Relaxed structures: Fm-3m SrO(100) on I-4 Cu2ZnSnS4(100)

4 cells of SrO(100) on 1 of Cu2ZnSnS4(100), with [001] along [010]; the film is strained by +4.8% and +4.6% in the plane and −2.1% along its normal. The learned potential PET-MAD placed the film on the substrate, for up to three pairs of terminations. DFT then relaxed up to 6 Å on each side of the interface, with the rest of the substrate held and the rest of the film rigid, and the same atoms of each slab alone.

The interface (18 Cu, 28 O, 36 S, 9 Sn, 28 Sr and 9 Zn atoms), relaxed in r2SCAN+rVV10:
128
Lattice="5.3958 0 0 0 10.7689 0 0 0 56" pbc="T T F"
S 1.843 4.797 7.514
S 3.369 6.274 7.618
Sn 2.123 8.341 8.728
Zn 5.387 5.524 8.904
Cu 2.264 3.329 9.104
Cu 0.347 10.395 9.493
S 1.499 1.409 10.036
S 4.068 4.079 10.189
S 4.008 9.297 10.201
S 1.252 6.74 10.412
Cu 2.706 5.37 11.507
Zn 2.773 10.751 11.5
Sn 0.036 2.68 11.592
Cu 5.345 8.118 11.654
S 4.066 6.667 12.859
S 1.294 9.521 12.869
S 4.011 1.289 12.985
S 1.458 4.083 12.968
Cu 0 0 14.264
Cu 2.698 2.692 14.264
Zn 0 5.385 14.264
Sn 2.698 8.077 14.264
S 1.393 1.3 15.535
S 3.968 4.085 15.569
S 1.305 6.684 15.692
S 4.125 9.469 15.657
Zn 2.698 0 16.962
Sn 0 2.692 16.962
Cu 2.698 5.385 16.962
Cu 0 8.077 16.962
S 4.091 6.684 18.233
S 1.27 9.469 18.267
S 4.003 1.3 18.39
S 1.428 4.085 18.355
Cu 0 0 19.66
Cu 2.698 2.692 19.66
Zn 0 5.385 19.66
Sn 2.698 8.077 19.66
S 1.393 1.3 20.931
S 3.968 4.085 20.965
S 1.305 6.684 21.088
S 4.125 9.469 21.053
Zn 2.698 0 22.358
Sn 0 2.692 22.358
Cu 2.698 5.385 22.358
Cu 0 8.077 22.358
S 4.091 6.684 23.628
S 1.27 9.469 23.663
S 4.003 1.3 23.785
S 1.428 4.085 23.751
Cu 0 0 25.056
Cu 2.698 2.692 25.056
Zn 0 5.385 25.056
Sn 2.698 8.077 25.056
S 1.381 1.307 26.303
S 4.005 4.028 26.368
S 4.081 9.536 26.442
S 1.275 6.699 26.454
Cu 2.621 5.304 27.654
Cu 5.39 8.137 27.715
Zn 2.621 0.04 27.778
Sn 0.012 2.632 27.798
S 3.976 6.715 28.788
S 1.278 9.461 29.045
S 1.496 4.017 29.15
S 3.921 1.353 29.343
Zn 0.162 5.719 30.018
Cu 4.857 10.23 30.035
Sn 3.07 8.358 30.433
Cu 3.142 3.216 30.492
S 1.442 6.837 31.445
S 4.757 4.177 31.714
O 4.665 4.765 33.33
Sr 2.146 4.676 33.365
Sr 4.96 1.974 33.51
Sr 4.936 7.921 33.485
Sr 2.259 10.386 33.505
O 2.189 2.231 33.587
O 5.064 10.367 33.632
O 2.588 8.07 33.767
O 2.194 4.919 35.893
Sr 2.236 2.228 36.016
O 4.928 2.288 35.985
Sr 4.908 4.932 35.989
O 5.018 7.55 35.994
Sr 2.244 7.605 35.993
O 2.249 10.422 36.04
Sr 4.936 10.301 36.051
O 2.242 2.245 38.516
Sr 4.94 2.245 38.516
Sr 2.242 4.937 38.516
O 4.94 4.937 38.516
O 2.242 7.629 38.516
Sr 4.94 7.629 38.516
Sr 2.242 10.321 38.516
O 4.94 10.321 38.516
Sr 2.242 2.245 41.036
O 4.94 2.245 41.036
O 2.242 4.937 41.036
Sr 4.94 4.937 41.036
Sr 2.242 7.629 41.036
O 4.94 7.629 41.036
O 2.242 10.321 41.036
Sr 4.94 10.321 41.036
O 2.242 2.245 43.555
Sr 4.94 2.245 43.555
Sr 2.242 4.937 43.555
O 4.94 4.937 43.555
O 2.242 7.629 43.555
Sr 4.94 7.629 43.555
Sr 2.242 10.321 43.555
O 4.94 10.321 43.555
Sr 2.245 2.248 46.082
O 4.933 2.239 46.089
O 2.235 4.932 46.089
Sr 4.943 4.94 46.082
Sr 2.245 7.632 46.082
O 4.933 7.624 46.089
O 2.235 10.316 46.089
Sr 4.943 10.325 46.082
O 2.24 2.232 48.513
O 4.938 4.924 48.513
O 2.24 7.616 48.513
O 4.938 10.308 48.513
Sr 4.937 2.244 48.56
Sr 2.239 4.936 48.56
Sr 4.937 7.628 48.56
Sr 2.239 10.32 48.56

The strained slab of Fm-3m SrO(100) alone (28 O and 28 Sr atoms), relaxed in r2SCAN+rVV10:
56
Lattice="5.3958 0 0 0 10.7689 0 0 0 28.8" pbc="T T F"
O 2.231 2.238 6.931
Sr 4.923 2.262 6.885
O 4.933 4.928 6.93
Sr 2.222 4.952 6.885
O 2.228 7.621 6.93
Sr 4.925 7.645 6.885
Sr 2.224 10.338 6.886
O 4.93 10.313 6.931
O 4.925 2.253 9.339
O 2.227 4.943 9.339
O 4.925 7.637 9.339
O 2.228 10.328 9.339
Sr 2.226 2.258 9.364
Sr 4.924 4.949 9.364
Sr 2.226 7.642 9.363
Sr 4.924 10.333 9.364
O 2.228 2.255 11.882
Sr 4.926 2.255 11.882
Sr 2.228 4.947 11.882
O 4.926 4.947 11.882
O 2.228 7.64 11.882
Sr 4.926 7.64 11.882
Sr 2.228 10.332 11.882
O 4.926 10.332 11.882
Sr 2.228 2.255 14.401
O 4.926 2.255 14.401
O 2.228 4.947 14.401
Sr 4.926 4.947 14.401
Sr 2.228 7.64 14.401
O 4.926 7.64 14.401
O 2.228 10.332 14.401
Sr 4.926 10.332 14.401
O 2.228 2.255 16.921
Sr 4.926 2.255 16.921
Sr 2.228 4.947 16.921
O 4.926 4.947 16.921
O 2.228 7.64 16.921
Sr 4.926 7.64 16.921
Sr 2.228 10.332 16.921
O 4.926 10.332 16.921
Sr 2.232 2.258 19.447
Sr 4.93 4.951 19.447
Sr 2.232 7.643 19.447
Sr 4.93 10.335 19.447
O 4.919 2.25 19.455
O 2.221 4.942 19.455
O 4.919 7.634 19.455
O 2.221 10.327 19.455
O 2.226 2.242 21.878
Sr 4.924 2.254 21.926
Sr 2.226 4.947 21.926
O 4.924 4.934 21.878
O 2.226 7.626 21.878
Sr 4.924 7.639 21.926
Sr 2.226 10.331 21.926
O 4.924 10.319 21.878

The interface (18 Cu, 28 O, 36 S, 9 Sn, 28 Sr and 9 Zn atoms), relaxed in r2SCAN+rVV10:
128
Lattice="5.3958 0 0 0 10.7689 0 0 0 56" pbc="T T F"
S 1.429 9.623 6.79
S 3.938 6.584 6.854
Sn 2.661 8.156 8.104
Cu 0.255 10.191 8.496
Zn 5.148 5.97 8.554
Cu 2.686 2.675 9.322
S 1.24 1.166 9.648
S 4.138 4.163 9.7
S 1.423 6.748 9.798
S 4.058 9.38 9.778
Cu 2.729 5.372 11.075
Cu 0.019 8.05 11.059
Zn 2.709 10.719 11.072
Sn 0.029 2.676 11.163
S 4.102 6.687 12.374
S 1.262 9.462 12.413
S 3.975 1.28 12.537
S 1.463 4.11 12.509
Cu 0 0 13.801
Cu 2.698 2.692 13.801
Zn 0 5.385 13.801
Sn 2.698 8.077 13.801
S 1.393 1.3 15.071
S 3.968 4.085 15.106
S 1.305 6.684 15.228
S 4.125 9.469 15.194
Zn 2.698 0 16.499
Sn 0 2.692 16.499
Cu 2.698 5.385 16.499
Cu 0 8.077 16.499
S 4.091 6.684 17.769
S 1.27 9.469 17.804
S 4.003 1.3 17.926
S 1.428 4.085 17.892
Cu 0 0 19.197
Cu 2.698 2.692 19.197
Zn 0 5.385 19.197
Sn 2.698 8.077 19.197
S 1.393 1.3 20.467
S 3.968 4.085 20.502
S 1.305 6.684 20.624
S 4.125 9.469 20.59
Zn 2.698 0 21.895
Sn 0 2.692 21.895
Cu 2.698 5.385 21.895
Cu 0 8.077 21.895
S 4.091 6.684 23.165
S 1.27 9.469 23.2
S 4.003 1.3 23.322
S 1.428 4.085 23.287
Cu 0 0 24.593
Cu 2.698 2.692 24.593
Zn 0 5.385 24.593
Sn 2.698 8.077 24.593
S 1.436 1.269 25.86
S 3.924 4.12 25.888
S 1.284 6.693 26.026
S 4.153 9.451 25.989
Sn 5.361 2.666 27.211
Cu 2.647 5.368 27.322
Zn 2.714 10.716 27.321
Cu 5.377 8.051 27.373
S 3.959 6.744 28.605
S 1.378 9.376 28.62
S 1.256 4.145 28.704
S 4.149 1.185 28.773
Cu 2.71 2.685 29.166
Zn 0.241 5.928 29.807
Cu 5.208 10.274 29.844
Sn 2.782 8.187 30.33
S 1.372 6.649 31.538
S 4.135 9.655 31.62
Sr 5.313 2.656 34.12
Sr 2.643 5.316 34.118
Sr 5.323 8.027 34.086
Sr 2.587 10.751 34.11
O 5.364 0.001 34.175
O 2.616 2.656 34.166
O 5.261 5.301 34.169
O 2.606 8.03 34.208
Sr 2.619 2.65 36.606
O 5.316 2.651 36.579
O 2.611 5.338 36.589
Sr 5.322 5.352 36.605
Sr 2.621 8.037 36.606
O 5.315 8.037 36.584
O 2.628 10.735 36.587
Sr 5.308 10.72 36.607
O 2.619 2.652 39.12
Sr 5.316 2.652 39.12
Sr 2.619 5.344 39.12
O 5.316 5.344 39.12
O 2.619 8.036 39.12
Sr 5.316 8.036 39.12
Sr 2.619 10.728 39.12
O 5.316 10.728 39.12
Sr 2.619 2.652 41.64
O 5.316 2.652 41.64
O 2.619 5.344 41.64
Sr 5.316 5.344 41.64
Sr 2.619 8.036 41.64
O 5.316 8.036 41.64
O 2.619 10.728 41.64
Sr 5.316 10.728 41.64
O 2.619 2.652 44.159
Sr 5.316 2.652 44.159
Sr 2.619 5.344 44.159
O 5.316 5.344 44.159
O 2.619 8.036 44.159
Sr 5.316 8.036 44.159
Sr 2.619 10.728 44.159
O 5.316 10.728 44.159
O 5.309 2.647 46.693
Sr 2.622 2.655 46.685
O 2.611 5.339 46.693
Sr 5.32 5.347 46.685
Sr 2.622 8.039 46.685
O 5.309 8.031 46.693
O 2.611 10.723 46.693
Sr 5.32 10.732 46.685
O 2.616 2.639 49.116
O 5.314 5.331 49.116
O 2.616 8.023 49.116
O 5.314 10.715 49.116
Sr 5.314 2.651 49.164
Sr 2.616 5.343 49.164
Sr 5.314 8.035 49.164
Sr 2.616 10.727 49.164
